Relaxed structures from a DFT study of O at the coincidence interface of Ir(111) with N-terminated TiN(111)

They can include metastable forms and reference structures, such as a clean host or a free molecule. Learned potentials proposed many of the starting structures, and made any amorphous part.

A periodic cell (Ir93N52OTi39), relaxed in r2SCAN with the first 42 atoms held:
185
Lattice="10.8748 0 0 -5.4374 9.4178 0 0.0246 1.0838 21.7513" pbc="T T T"
Ti 7.55 0.943 17.796
Ti -0.409 1.743 17.827
Ti 2.505 2.425 17.762
Ti 5.468 3.04 17.786
Ti 0.479 4.67 17.812
Ti 3.389 5.272 17.8
Ti 1.255 7.512 17.805
Ti 4.16 8.182 17.803
Ti -3.866 8.955 17.81
Ti -0.899 9.644 17.826
Ti 8.428 3.881 17.874
Ti 6.262 5.952 17.871
Ti -1.74 6.808 17.893
N 5.825 1.366 18.747
N 0.884 2.955 18.691
N 3.794 3.553 18.684
N -2.586 10.158 18.69
N 8.801 2.199 18.814
N 6.695 4.219 18.769
N -1.159 5.136 18.775
N 1.765 5.807 18.752
N 4.616 6.474 18.802
N -3.465 7.292 18.777
N -0.461 7.974 18.8
N 5.375 9.483 18.754
N 2.506 8.688 18.97
Ir 9.23 3.09 20.644
Ir 5.172 5.687 20.643
Ir -1.414 7.909 20.645
Ir 1.109 3.146 20.675
Ir 3.842 3.274 20.67
Ir 6.533 3.368 20.664
Ir -0.319 5.431 20.665
Ir 2.393 5.567 20.666
Ir 1.184 7.924 20.712
Ir 3.858 7.929 20.713
Ir 6.763 7.881 20.669
Ir 2.51 10.25 20.707
Ir 5.287 10.157 20.667
Ir -2.848 10.258 20.674
Ir -0.138 10.369 20.663
Ir 7.953 5.562 20.823
Ir -0.233 1.311 1.111
Ir 2.49 1.343 1.101
Ir 7.889 1.321 1.103
Ir 5.183 1.372 1.107
Ir -1.603 3.646 1.146
Ir 1.108 3.662 1.11
Ir 3.823 3.706 1.113
Ir 6.524 3.721 1.146
Ir -0.204 6.028 1.102
Ir 2.484 6.028 1.136
Ir -2.894 6.067 1.147
Ir 5.218 6.076 1.106
Ir -4.263 8.402 1.109
Ir -1.561 8.411 1.11
Ir 1.122 8.409 1.131
Ir 3.864 8.394 1.13
Ir 9.279 0.546 3.321
Ir 1.122 0.561 3.325
Ir 3.832 0.553 3.326
Ir 6.561 0.55 3.314
Ir -0.243 2.905 3.328
Ir 2.473 2.911 3.341
Ir 5.204 2.9 3.339
Ir 7.92 2.898 3.334
Ir 1.124 5.266 3.316
Ir 3.85 5.274 3.332
Ir 6.57 5.257 3.332
Ir -0.221 7.623 3.346
Ir 2.493 7.617 3.32
Ir 5.216 7.621 3.313
Ir -1.589 5.256 3.361
Ir -2.952 7.62 3.352
Ir 5.221 4.475 5.529
Ir -1.583 6.838 5.545
Ir 1.133 6.839 5.547
Ir 6.577 6.831 5.538
Ir -0.251 9.194 5.546
Ir 5.198 9.19 5.55
Ir 1.125 2.132 5.568
Ir 3.829 2.133 5.556
Ir 6.554 2.115 5.553
Ir 9.283 2.117 5.557
Ir -0.212 4.481 5.555
Ir 2.496 4.486 5.559
Ir 7.945 4.472 5.553
Ir 3.857 6.834 5.557
Ir -2.964 9.2 5.562
Ir 2.483 9.188 5.553
Ir 3.915 3.718 7.676
Ir 6.619 3.655 7.747
Ir 5.243 6.018 7.735
Ir -0.251 1.339 7.769
Ir 5.151 1.346 7.758
Ir 7.904 1.31 7.772
Ir 2.444 1.365 7.795
Ir -1.552 3.668 7.772
Ir 1.185 3.75 7.794
Ir -2.93 6.019 7.759
Ir -0.213 6.086 7.771
Ir 2.519 6.093 7.764
Ir -4.35 8.384 7.769
Ir -1.639 8.414 7.779
Ir 1.107 8.441 7.772
Ir 3.855 8.406 7.771
O 4.275 3.854 9.547
Ir 6.364 0.728 9.931
Ir 8.134 2.714 9.936
Ir -0.052 2.925 9.923
Ir 6.672 5.056 9.919
Ir -1.529 5.228 9.931
Ir 1.199 5.434 9.926
Ir 5.081 7.33 9.945
Ir -3.06 7.523 9.938
Ir -0.295 7.72 9.935
Ir 2.487 7.878 9.93
Ir 3.566 0.564 9.97
Ir -4.652 9.798 9.953
Ir 2.644 3.203 10.274
N 0.856 2.872 11.746
N 5.901 1.41 11.768
N 8.758 2.171 11.767
N 6.654 4.406 11.809
N 4.629 6.547 11.753
N 2.558 8.674 11.762
N 5.445 9.461 11.764
N 2.993 0.655 11.879
N 3.714 3.606 11.902
N -1.292 5.079 11.905
N 1.643 5.754 11.856
N -3.311 7.266 11.9
N -0.384 7.927 11.907
Ti 4.248 1.899 12.689
Ti 7.103 2.691 12.707
Ti 4.977 4.874 12.722
Ti 2.928 6.994 12.721
Ti 1.287 1.168 12.761
Ti -0.851 3.353 12.758
Ti 2.068 4.088 12.819
Ti 7.913 5.57 12.807
Ti 0.003 6.231 12.798
Ti 5.856 7.76 12.755
Ti -2.029 8.419 12.826
Ti 0.903 9.157 12.764
Ti 3.779 9.914 12.785
N 7.536 0.954 14.074
N -0.42 1.7 14.069
N 2.496 2.399 14.104
N 5.447 3.123 14.078
N 8.363 3.854 14.103
N 0.406 4.587 14.125
N 3.354 5.32 14.088
N 6.27 6.04 14.113
N 1.272 7.484 14.112
N 4.191 8.21 14.072
N -3.769 8.931 14.118
N -0.82 9.65 14.114
N -1.676 6.753 14.158
Ti 5.873 1.403 15.269
Ti 8.753 2.159 15.291
Ti 0.798 2.898 15.275
Ti 3.788 3.614 15.262
Ti 6.69 4.325 15.303
Ti -1.262 5.078 15.332
Ti 1.717 5.812 15.301
Ti 4.612 6.543 15.289
Ti -3.367 7.254 15.33
Ti -0.39 7.95 15.334
Ti 2.531 8.684 15.294
Ti 5.404 9.444 15.285
Ti -2.515 10.147 15.275
N 4.186 1.915 16.444
N 2.108 4.109 16.448
N 1.241 1.211 16.455
N 7.116 2.635 16.488
N -0.842 3.383 16.488
N 5.027 4.817 16.471
N 7.939 5.55 16.528
N 0.016 6.288 16.503
N 2.934 7.007 16.505
N 5.834 7.732 16.495
N -2.096 8.446 16.49
N 0.849 9.167 16.505
N 3.756 9.898 16.506

A periodic cell (Ir93N52OTi39), relaxed in r2SCAN with the first 42 atoms held:
185
Lattice="10.8748 0 0 -5.4374 9.4178 0 0.0246 1.0838 21.7513" pbc="T T T"
Ti 7.55 0.943 17.796
Ti -0.409 1.743 17.827
Ti 2.505 2.425 17.762
Ti 5.468 3.04 17.786
Ti 0.479 4.67 17.812
Ti 3.389 5.272 17.8
Ti 1.255 7.512 17.805
Ti 4.16 8.182 17.803
Ti -3.866 8.955 17.81
Ti -0.899 9.644 17.826
Ti 8.428 3.881 17.874
Ti 6.262 5.952 17.871
Ti -1.74 6.808 17.893
N 5.825 1.366 18.747
N 0.884 2.955 18.691
N 3.794 3.553 18.684
N -2.586 10.158 18.69
N 8.801 2.199 18.814
N 6.695 4.219 18.769
N -1.159 5.136 18.775
N 1.765 5.807 18.752
N 4.616 6.474 18.802
N -3.465 7.292 18.777
N -0.461 7.974 18.8
N 5.375 9.483 18.754
N 2.506 8.688 18.97
Ir 9.23 3.09 20.644
Ir 5.172 5.687 20.643
Ir -1.414 7.909 20.645
Ir 1.109 3.146 20.675
Ir 3.842 3.274 20.67
Ir 6.533 3.368 20.664
Ir -0.319 5.431 20.665
Ir 2.393 5.567 20.666
Ir 1.184 7.924 20.712
Ir 3.858 7.929 20.713
Ir 6.763 7.881 20.669
Ir 2.51 10.25 20.707
Ir 5.287 10.157 20.667
Ir -2.848 10.258 20.674
Ir -0.138 10.369 20.663
Ir 7.953 5.562 20.823
Ir -0.23 1.306 1.11
Ir 2.494 1.341 1.101
Ir 7.893 1.318 1.105
Ir 5.19 1.367 1.107
Ir -1.591 3.643 1.14
Ir 1.11 3.659 1.105
Ir 3.828 3.703 1.111
Ir 6.528 3.715 1.145
Ir -0.195 6.019 1.101
Ir 2.487 6.025 1.137
Ir -2.89 6.064 1.147
Ir 5.222 6.073 1.102
Ir -4.258 8.399 1.107
Ir -1.554 8.413 1.113
Ir 1.128 8.405 1.135
Ir 3.868 8.391 1.131
Ir 6.571 0.543 3.316
Ir 9.289 0.541 3.321
Ir 1.129 0.553 3.324
Ir 3.845 0.551 3.342
Ir -0.239 2.899 3.333
Ir 2.484 2.902 3.33
Ir 5.217 2.899 3.337
Ir 7.93 2.896 3.325
Ir 1.14 5.261 3.333
Ir 3.867 5.269 3.331
Ir 6.585 5.256 3.324
Ir -2.942 7.613 3.346
Ir -0.214 7.61 3.334
Ir 2.504 7.613 3.321
Ir 5.225 7.614 3.315
Ir -1.583 5.256 3.353
Ir 1.13 2.127 5.546
Ir 3.835 2.129 5.537
Ir 6.578 2.115 5.54
Ir 2.498 4.482 5.522
Ir 5.226 4.464 5.539
Ir -1.575 6.836 5.545
Ir 6.584 6.816 5.542
Ir 5.208 9.177 5.549
Ir 9.292 2.111 5.554
Ir -0.209 4.482 5.55
Ir 7.956 4.465 5.555
Ir 1.143 6.84 5.561
Ir 3.866 6.819 5.556
Ir -2.957 9.192 5.565
Ir -0.229 9.181 5.559
Ir 2.495 9.179 5.563
Ir 5.202 1.382 7.639
Ir 3.873 3.721 7.728
Ir -0.237 1.33 7.764
Ir 7.938 1.312 7.781
Ir 2.452 1.385 7.791
Ir -1.546 3.66 7.77
Ir 1.194 3.743 7.768
Ir 6.601 3.653 7.761
Ir -2.925 6.012 7.767
Ir 5.238 5.958 7.758
Ir -0.213 6.083 7.775
Ir 2.54 6.073 7.773
Ir -4.338 8.373 7.762
Ir -1.634 8.423 7.786
Ir 1.126 8.438 7.8
Ir 3.87 8.396 7.765
O 5.14 1.497 9.599
Ir 0.02 2.9 9.94
Ir 2.736 3.18 9.922
Ir 6.699 5.021 9.927
Ir -1.5 5.202 9.937
Ir 1.212 5.391 9.924
Ir 5.104 7.28 9.938
Ir -3.07 7.502 9.939
Ir -0.319 7.711 9.939
Ir 2.546 7.691 9.899
Ir 3.403 0.538 10.016
Ir 8.212 2.695 9.963
Ir -4.703 9.743 9.972
Ir 1.244 9.921 10.276
N 3.715 3.599 11.672
N 4.595 6.574 11.747
N 2.507 8.749 11.653
N 8.756 2.182 11.814
N 0.767 2.878 11.816
N 6.652 4.398 11.81
N 1.641 5.776 11.838
N 5.41 9.463 11.79
N 2.96 0.689 11.927
N 5.918 1.388 11.901
N -1.306 5.086 11.915
N -3.324 7.272 11.904
N -0.396 7.931 11.914
Ti 4.929 4.87 12.628
Ti 4.217 1.957 12.698
Ti 7.091 2.71 12.738
Ti 2.061 4.07 12.693
Ti 2.894 7.035 12.739
Ti 1.253 1.185 12.764
Ti -0.882 3.371 12.79
Ti 7.895 5.586 12.816
Ti -0.012 6.238 12.794
Ti 5.838 7.763 12.761
Ti -2.043 8.433 12.825
Ti 3.762 9.921 12.815
Ti 0.842 9.15 12.888
N 3.352 5.316 14.041
N 7.537 0.955 14.113
N -0.435 1.705 14.095
N 2.502 2.424 14.073
N 5.426 3.135 14.065
N 8.347 3.864 14.125
N 0.407 4.593 14.119
N 6.254 6.044 14.106
N 1.265 7.475 14.12
N 4.17 8.216 14.066
N -3.784 8.934 14.125
N -0.83 9.643 14.132
N -1.689 6.755 14.161
Ti 3.775 3.634 15.228
Ti 5.864 1.401 15.294
Ti 8.737 2.156 15.309
Ti 0.807 2.905 15.268
Ti 6.669 4.337 15.299
Ti -1.272 5.078 15.338
Ti 1.707 5.809 15.284
Ti 4.607 6.546 15.275
Ti -3.378 7.259 15.333
Ti -0.401 7.941 15.343
Ti 2.529 8.677 15.313
Ti 5.395 9.442 15.291
Ti -2.506 10.139 15.275
N 4.176 1.924 16.44
N 2.106 4.109 16.439
N 1.24 1.217 16.451
N 7.107 2.642 16.495
N -0.841 3.388 16.487
N 5.016 4.822 16.464
N 7.934 5.552 16.528
N 0.014 6.283 16.505
N 2.932 7 16.503
N 5.828 7.73 16.496
N -2.106 8.449 16.493
N 0.84 9.168 16.515
N 3.755 9.899 16.515

A periodic cell (Ir93N52OTi39), relaxed in r2SCAN with the first 42 atoms held:
185
Lattice="10.8748 0 0 -5.4374 9.4178 0 0.0246 1.0838 21.7513" pbc="T T T"
Ti 7.55 0.943 17.796
Ti -0.409 1.743 17.827
Ti 2.505 2.425 17.762
Ti 5.468 3.04 17.786
Ti 0.479 4.67 17.812
Ti 3.389 5.272 17.8
Ti 1.255 7.512 17.805
Ti 4.16 8.182 17.803
Ti -3.866 8.955 17.81
Ti -0.899 9.644 17.826
Ti 8.428 3.881 17.874
Ti 6.262 5.952 17.871
Ti -1.74 6.808 17.893
N 5.825 1.366 18.747
N 0.884 2.955 18.691
N 3.794 3.553 18.684
N -2.586 10.158 18.69
N 8.801 2.199 18.814
N 6.695 4.219 18.769
N -1.159 5.136 18.775
N 1.765 5.807 18.752
N 4.616 6.474 18.802
N -3.465 7.292 18.777
N -0.461 7.974 18.8
N 5.375 9.483 18.754
N 2.506 8.688 18.97
Ir 9.23 3.09 20.644
Ir 5.172 5.687 20.643
Ir -1.414 7.909 20.645
Ir 1.109 3.146 20.675
Ir 3.842 3.274 20.67
Ir 6.533 3.368 20.664
Ir -0.319 5.431 20.665
Ir 2.393 5.567 20.666
Ir 1.184 7.924 20.712
Ir 3.858 7.929 20.713
Ir 6.763 7.881 20.669
Ir 2.51 10.25 20.707
Ir 5.287 10.157 20.667
Ir -2.848 10.258 20.674
Ir -0.138 10.369 20.663
Ir 7.953 5.562 20.823
Ir -0.238 1.318 1.11
Ir 2.484 1.348 1.098
Ir 7.883 1.327 1.103
Ir 5.178 1.376 1.105
Ir -1.609 3.652 1.145
Ir 1.101 3.674 1.105
Ir 3.817 3.718 1.109
Ir 6.519 3.729 1.143
Ir -0.206 6.037 1.106
Ir 2.473 6.042 1.137
Ir -2.902 6.074 1.149
Ir 5.21 6.084 1.106
Ir -4.267 8.408 1.11
Ir -1.564 8.42 1.113
Ir 1.12 8.414 1.133
Ir 3.858 8.4 1.133
Ir 1.112 0.577 3.328
Ir 3.818 0.573 3.338
Ir 6.546 0.569 3.316
Ir 9.274 0.564 3.314
Ir -0.255 2.922 3.327
Ir 2.463 2.931 3.322
Ir 5.181 2.923 3.319
Ir 7.908 2.914 3.336
Ir -1.593 5.275 3.341
Ir 1.114 5.278 3.345
Ir 3.844 5.295 3.325
Ir 6.568 5.273 3.33
Ir -2.959 7.627 3.348
Ir -0.233 7.638 3.349
Ir 2.488 7.64 3.338
Ir 5.212 7.636 3.317
Ir 3.803 2.146 5.542
Ir 6.524 2.136 5.525
Ir 2.484 4.519 5.533
Ir 5.203 4.484 5.54
Ir -0.271 9.198 5.542
Ir 2.469 9.208 5.545
Ir 9.262 2.145 5.552
Ir 1.105 2.152 5.556
Ir -0.235 4.503 5.556
Ir 7.912 4.484 5.58
Ir -1.607 6.845 5.554
Ir 6.558 6.834 5.553
Ir 1.119 6.865 5.557
Ir 3.847 6.853 5.563
Ir -2.986 9.205 5.563
Ir 5.193 9.211 5.551
Ir 5.093 1.344 7.717
Ir 7.875 1.349 7.719
Ir 6.527 3.616 7.718
Ir 3.84 3.731 7.718
Ir -0.287 1.381 7.777
Ir 2.405 1.398 7.79
Ir -1.577 3.7 7.778
Ir 1.176 3.785 7.773
Ir -2.936 6.032 7.777
Ir 5.189 5.991 7.752
Ir -0.222 6.103 7.778
Ir 2.508 6.125 7.776
Ir -4.366 8.38 7.774
Ir -1.667 8.427 7.798
Ir 3.841 8.425 7.76
Ir 1.095 8.461 7.766
O 6.422 3.133 9.626
Ir 6.335 0.822 9.903
Ir 2.784 3.186 9.918
Ir -1.484 5.256 9.924
Ir 1.219 5.454 9.933
Ir 5.088 7.264 9.946
Ir -0.265 7.79 9.936
Ir 3.536 0.621 9.965
Ir 9.046 1.179 10.006
Ir 0.094 2.954 9.968
Ir 6.713 5.053 9.97
Ir -3.097 7.518 9.952
Ir 2.51 8.02 9.964
Ir -4.724 9.753 9.989
N 3.751 3.601 11.665
N 5.956 1.378 11.798
N 8.77 2.094 11.766
N 0.798 2.856 11.829
N 1.663 5.74 11.843
N 4.651 6.531 11.764
N 5.497 9.406 11.846
N 2.999 0.674 11.871
N 6.722 4.366 11.855
N -1.276 5.065 11.893
N -3.301 7.263 11.918
N -0.36 7.914 11.918
N 2.535 8.619 11.855
Ti 4.271 1.917 12.626
Ti 4.986 4.816 12.645
Ti -0.872 3.325 12.748
Ti 2.097 4.037 12.707
Ti 2.956 6.944 12.724
Ti 1.306 1.161 12.771
Ti 7.136 2.653 12.764
Ti 7.934 5.557 12.804
Ti 0.015 6.205 12.805
Ti 5.881 7.728 12.81
Ti -2.01 8.419 12.801
Ti 0.9 9.132 12.805
Ti 3.787 9.871 12.783
N 5.444 3.109 14.043
N 7.552 0.933 14.105
N -0.413 1.677 14.103
N 2.524 2.404 14.069
N 8.377 3.833 14.105
N 0.428 4.568 14.115
N 3.38 5.286 14.06
N 6.292 6.02 14.121
N 1.28 7.454 14.13
N 4.208 8.184 14.103
N -3.747 8.922 14.134
N -0.811 9.641 14.112
N -1.659 6.744 14.156
Ti 3.806 3.6 15.223
Ti 5.875 1.392 15.282
Ti 8.764 2.144 15.311
Ti 0.817 2.904 15.271
Ti 6.702 4.32 15.3
Ti -1.258 5.058 15.326
Ti 1.73 5.789 15.289
Ti 4.635 6.511 15.3
Ti -3.344 7.24 15.338
Ti -0.38 7.932 15.339
Ti 2.545 8.661 15.304
Ti 5.421 9.429 15.306
Ti -2.494 10.134 15.268
N 4.194 1.909 16.439
N 2.116 4.095 16.439
N 1.252 1.209 16.453
N 7.12 2.627 16.49
N -0.83 3.377 16.488
N 5.031 4.806 16.469
N 7.95 5.541 16.532
N 0.03 6.276 16.498
N 2.944 6.988 16.505
N 5.843 7.72 16.499
N -2.085 8.439 16.49
N 0.854 9.158 16.509
N 3.765 9.888 16.514

A periodic cell (Ir93N52OTi39), relaxed in r2SCAN with the first 42 atoms held:
185
Lattice="10.8748 0 0 -5.4374 9.4178 0 0.0246 1.0838 21.7513" pbc="T T T"
Ti 7.55 0.943 17.796
Ti -0.409 1.743 17.827
Ti 2.505 2.425 17.762
Ti 5.468 3.04 17.786
Ti 0.479 4.67 17.812
Ti 3.389 5.272 17.8
Ti 1.255 7.512 17.805
Ti 4.16 8.182 17.803
Ti -3.866 8.955 17.81
Ti -0.899 9.644 17.826
Ti 8.428 3.881 17.874
Ti 6.262 5.952 17.871
Ti -1.74 6.808 17.893
N 5.825 1.366 18.747
N 0.884 2.955 18.691
N 3.794 3.553 18.684
N -2.586 10.158 18.69
N 8.801 2.199 18.814
N 6.695 4.219 18.769
N -1.159 5.136 18.775
N 1.765 5.807 18.752
N 4.616 6.474 18.802
N -3.465 7.292 18.777
N -0.461 7.974 18.8
N 5.375 9.483 18.754
N 2.506 8.688 18.97
Ir 9.23 3.09 20.644
Ir 5.172 5.687 20.643
Ir -1.414 7.909 20.645
Ir 1.109 3.146 20.675
Ir 3.842 3.274 20.67
Ir 6.533 3.368 20.664
Ir -0.319 5.431 20.665
Ir 2.393 5.567 20.666
Ir 1.184 7.924 20.712
Ir 3.858 7.929 20.713
Ir 6.763 7.881 20.669
Ir 2.51 10.25 20.707
Ir 5.287 10.157 20.667
Ir -2.848 10.258 20.674
Ir -0.138 10.369 20.663
Ir 7.953 5.562 20.823
Ir -0.23 1.303 1.111
Ir 2.492 1.33 1.097
Ir 7.891 1.314 1.104
Ir 5.185 1.364 1.105
Ir -1.597 3.638 1.145
Ir 1.111 3.655 1.111
Ir 3.825 3.7 1.113
Ir 6.526 3.711 1.146
Ir -0.197 6.019 1.109
Ir 2.487 6.022 1.138
Ir 5.22 6.07 1.105
Ir -4.257 8.395 1.103
Ir -1.558 8.409 1.11
Ir 1.126 8.401 1.137
Ir 3.868 8.389 1.132
Ir -2.893 6.06 1.151
Ir 1.129 0.547 3.327
Ir 3.841 0.55 3.342
Ir 6.568 0.538 3.316
Ir 9.285 0.537 3.322
Ir -0.237 2.893 3.332
Ir 2.479 2.896 3.328
Ir 5.214 2.89 3.343
Ir 7.925 2.888 3.336
Ir 6.583 5.247 3.328
Ir 1.141 5.253 3.336
Ir 3.865 5.259 3.33
Ir -2.944 7.603 3.346
Ir -0.222 7.613 3.336
Ir 2.5 7.606 3.32
Ir 5.223 7.606 3.317
Ir -1.584 5.244 3.355
Ir 3.841 2.112 5.546
Ir 5.225 4.45 5.545
Ir 2.502 4.476 5.546
Ir 3.877 6.82 5.546
Ir 6.592 6.808 5.539
Ir -0.241 9.171 5.546
Ir 5.216 9.174 5.54
Ir 1.137 2.106 5.556
Ir 6.56 2.097 5.557
Ir 9.29 2.103 5.554
Ir 7.948 4.449 5.566
Ir -0.208 4.461 5.559
Ir -1.57 6.815 5.55
Ir 1.141 6.825 5.566
Ir -2.951 9.173 5.559
Ir 2.491 9.174 5.562
Ir 3.887 3.668 7.745
Ir 5.278 5.947 7.742
Ir 2.586 6.043 7.68
Ir -0.253 1.316 7.773
Ir 2.449 1.346 7.804
Ir 5.157 1.338 7.754
Ir 7.914 1.298 7.774
Ir -1.551 3.646 7.772
Ir 6.583 3.622 7.79
Ir 1.198 3.693 7.774
Ir -2.917 5.993 7.772
Ir -0.204 6.051 7.771
Ir -4.343 8.367 7.765
Ir -1.625 8.389 7.78
Ir 1.118 8.416 7.786
Ir 3.863 8.405 7.757
O 2.942 6.217 9.652
Ir 8.153 2.708 9.949
Ir -0.008 2.898 9.946
Ir 2.742 3.076 9.933
Ir 6.676 5.041 9.926
Ir -1.486 5.203 9.942
Ir 5.131 7.327 9.937
Ir -3.06 7.508 9.942
Ir -0.286 7.689 9.935
Ir 3.6 0.54 9.97
Ir 6.345 0.808 9.95
Ir 1.141 5.291 9.978
Ir 2.509 8.152 9.998
Ir -4.657 9.777 9.965
N 3.714 3.617 11.659
N 5.901 1.428 11.786
N 8.738 2.175 11.799
N 0.749 2.869 11.822
N 6.648 4.416 11.805
N 4.636 6.599 11.775
N 2.554 8.738 11.842
N 5.438 9.472 11.791
N 2.974 0.68 11.867
N -1.318 5.093 11.925
N 1.624 5.78 11.874
N -3.322 7.282 11.908
N -0.379 7.941 11.909
Ti 4.227 1.939 12.629
Ti 4.928 4.861 12.624
Ti 7.087 2.714 12.728
Ti 2.054 4.065 12.67
Ti 2.934 7.012 12.743
Ti 1.276 1.186 12.76
Ti -0.895 3.374 12.788
Ti 7.89 5.593 12.82
Ti -0.012 6.24 12.802
Ti 5.853 7.78 12.785
Ti -2.03 8.439 12.808
Ti 0.889 9.172 12.804
Ti 3.78 9.943 12.828
N 3.356 5.317 14.049
N 7.525 0.973 14.102
N -0.43 1.714 14.101
N 2.502 2.43 14.063
N 5.423 3.141 14.05
N 8.342 3.871 14.121
N 0.401 4.595 14.12
N 6.264 6.052 14.118
N 1.264 7.491 14.122
N 4.187 8.222 14.094
N -3.769 8.948 14.123
N -0.832 9.666 14.109
N -1.683 6.769 14.161
Ti 3.775 3.633 15.217
Ti 5.856 1.415 15.274
Ti 8.736 2.171 15.312
Ti 0.799 2.917 15.27
Ti 6.676 4.348 15.301
Ti -1.274 5.088 15.339
Ti 1.712 5.811 15.283
Ti 4.618 6.551 15.287
Ti -3.365 7.271 15.336
Ti -0.392 7.954 15.333
Ti 2.525 8.689 15.312
Ti 5.4 9.455 15.305
Ti -2.508 10.153 15.268
N 4.179 1.928 16.435
N 2.107 4.114 16.438
N 1.244 1.224 16.453
N 7.104 2.644 16.49
N -0.842 3.394 16.49
N 5.016 4.824 16.463
N 7.935 5.556 16.53
N 0.015 6.291 16.501
N 2.931 7.006 16.503
N 5.831 7.736 16.5
N -2.1 8.457 16.49
N 0.841 9.174 16.507
N 3.755 9.905 16.516

A periodic cell (Ir93N52OTi39), relaxed in r2SCAN with the first 42 atoms held:
185
Lattice="10.8748 0 0 -5.4374 9.4178 0 0.0246 1.0838 21.7513" pbc="T T T"
Ti 7.55 0.943 17.796
Ti -0.409 1.743 17.827
Ti 2.505 2.425 17.762
Ti 5.468 3.04 17.786
Ti 0.479 4.67 17.812
Ti 3.389 5.272 17.8
Ti 1.255 7.512 17.805
Ti 4.16 8.182 17.803
Ti -3.866 8.955 17.81
Ti -0.899 9.644 17.826
Ti 8.428 3.881 17.874
Ti 6.262 5.952 17.871
Ti -1.74 6.808 17.893
N 5.825 1.366 18.747
N 0.884 2.955 18.691
N 3.794 3.553 18.684
N -2.586 10.158 18.69
N 8.801 2.199 18.814
N 6.695 4.219 18.769
N -1.159 5.136 18.775
N 1.765 5.807 18.752
N 4.616 6.474 18.802
N -3.465 7.292 18.777
N -0.461 7.974 18.8
N 5.375 9.483 18.754
N 2.506 8.688 18.97
Ir 9.23 3.09 20.644
Ir 5.172 5.687 20.643
Ir -1.414 7.909 20.645
Ir 1.109 3.146 20.675
Ir 3.842 3.274 20.67
Ir 6.533 3.368 20.664
Ir -0.319 5.431 20.665
Ir 2.393 5.567 20.666
Ir 1.184 7.924 20.712
Ir 3.858 7.929 20.713
Ir 6.763 7.881 20.669
Ir 2.51 10.25 20.707
Ir 5.287 10.157 20.667
Ir -2.848 10.258 20.674
Ir -0.138 10.369 20.663
Ir 7.953 5.562 20.823
Ir -0.223 1.31 1.109
Ir 2.497 1.344 1.101
Ir 7.897 1.32 1.101
Ir 5.191 1.374 1.105
Ir -1.59 3.643 1.142
Ir 1.117 3.663 1.111
Ir 3.831 3.707 1.113
Ir 6.532 3.721 1.143
Ir -0.188 6.029 1.104
Ir 2.494 6.029 1.135
Ir -2.884 6.068 1.145
Ir 5.226 6.078 1.102
Ir -4.253 8.403 1.107
Ir -1.549 8.419 1.111
Ir 1.131 8.409 1.127
Ir 3.873 8.397 1.128
Ir 9.298 0.549 3.319
Ir 1.141 0.563 3.327
Ir 3.851 0.568 3.338
Ir 6.578 0.552 3.304
Ir -0.223 2.907 3.33
Ir 2.493 2.915 3.342
Ir 5.222 2.906 3.339
Ir 7.939 2.9 3.327
Ir -1.568 5.261 3.34
Ir 1.153 5.263 3.329
Ir 3.872 5.276 3.332
Ir 6.596 5.264 3.323
Ir -2.926 7.62 3.334
Ir -0.198 7.626 3.341
Ir 2.512 7.62 3.317
Ir 5.236 7.625 3.309
Ir 6.572 2.108 5.534
Ir -0.183 4.482 5.544
Ir 5.248 4.478 5.524
Ir 7.987 4.476 5.533
Ir -1.547 6.842 5.534
Ir 1.161 6.842 5.55
Ir 3.88 6.838 5.543
Ir 6.613 6.842 5.525
Ir -2.937 9.199 5.549
Ir -0.225 9.194 5.549
Ir 2.503 9.191 5.548
Ir 5.223 9.196 5.546
Ir 1.156 2.132 5.567
Ir 3.857 2.137 5.575
Ir 9.309 2.115 5.554
Ir 2.54 4.483 5.578
Ir 6.67 3.654 7.657
Ir -2.883 6.031 7.731
Ir 5.266 6.053 7.683
Ir -0.235 1.341 7.775
Ir 7.931 1.312 7.775
Ir 2.466 1.359 7.799
Ir 5.186 1.358 7.763
Ir -1.521 3.674 7.766
Ir 1.208 3.757 7.775
Ir 3.98 3.765 7.806
Ir -0.173 6.079 7.772
Ir 2.559 6.101 7.774
Ir -4.323 8.393 7.772
Ir -1.613 8.417 7.774
Ir 1.129 8.447 7.775
Ir 3.869 8.424 7.76
O 4.925 4.041 9.715
Ir 6.765 5.032 9.834
Ir 6.381 0.714 9.943
Ir 8.178 2.705 9.942
Ir -0.003 2.948 9.944
Ir 2.593 3.004 9.88
Ir -1.493 5.226 9.938
Ir 1.275 5.397 9.929
Ir 5.105 7.411 9.878
Ir -3.027 7.504 9.935
Ir -0.27 7.705 9.936
Ir 2.497 7.882 9.926
Ir 3.616 0.545 9.975
Ir -4.594 9.833 9.968
Ti 4.727 4.786 11.388
N 3.47 3.373 11.713
N 4.556 6.673 11.7
N 5.864 1.404 11.769
N 8.686 2.157 11.795
N 6.578 4.436 11.822
N 2.528 8.657 11.777
N 5.425 9.466 11.767
N 2.958 0.652 11.877
N 0.688 2.868 11.86
N -1.343 5.102 11.925
N 1.657 5.728 11.856
N -3.344 7.268 11.9
N -0.393 7.915 11.909
Ti 4.213 1.893 12.737
Ti 7.011 2.706 12.708
Ti 1.253 1.167 12.757
Ti -0.955 3.366 12.766
Ti 2.01 4.037 12.786
Ti 7.818 5.575 12.818
Ti -0.016 6.218 12.789
Ti 2.923 6.963 12.779
Ti 5.818 7.745 12.768
Ti -2.053 8.416 12.807
Ti 0.885 9.15 12.771
Ti 3.751 9.902 12.779
N 7.512 0.941 14.088
N -0.46 1.689 14.1
N 2.473 2.399 14.105
N 5.43 3.052 14.122
N 8.315 3.858 14.111
N 0.366 4.586 14.139
N 3.291 5.307 14.11
N 1.246 7.47 14.121
N 4.177 8.205 14.075
N -3.782 8.937 14.127
N -0.84 9.63 14.122
N 6.312 6.094 14.184
N -1.692 6.76 14.168
Ti 3.787 3.646 15.196
Ti 4.613 6.498 15.247
Ti 5.851 1.384 15.283
Ti 8.717 2.15 15.299
Ti 0.781 2.898 15.281
Ti 6.637 4.328 15.262
Ti -1.291 5.075 15.338
Ti 1.681 5.804 15.306
Ti -3.37 7.265 15.343
Ti -0.405 7.948 15.331
Ti 2.524 8.661 15.303
Ti 5.383 9.428 15.294
Ti -2.527 10.15 15.286
N 4.174 1.911 16.445
N 2.094 4.104 16.444
N 1.227 1.213 16.458
N 7.1 2.631 16.49
N -0.862 3.38 16.488
N 5.01 4.813 16.462
N 7.929 5.548 16.534
N -0.002 6.283 16.509
N 2.928 6.998 16.503
N 5.824 7.727 16.497
N -2.104 8.453 16.502
N 0.841 9.157 16.515
N 3.746 9.893 16.51
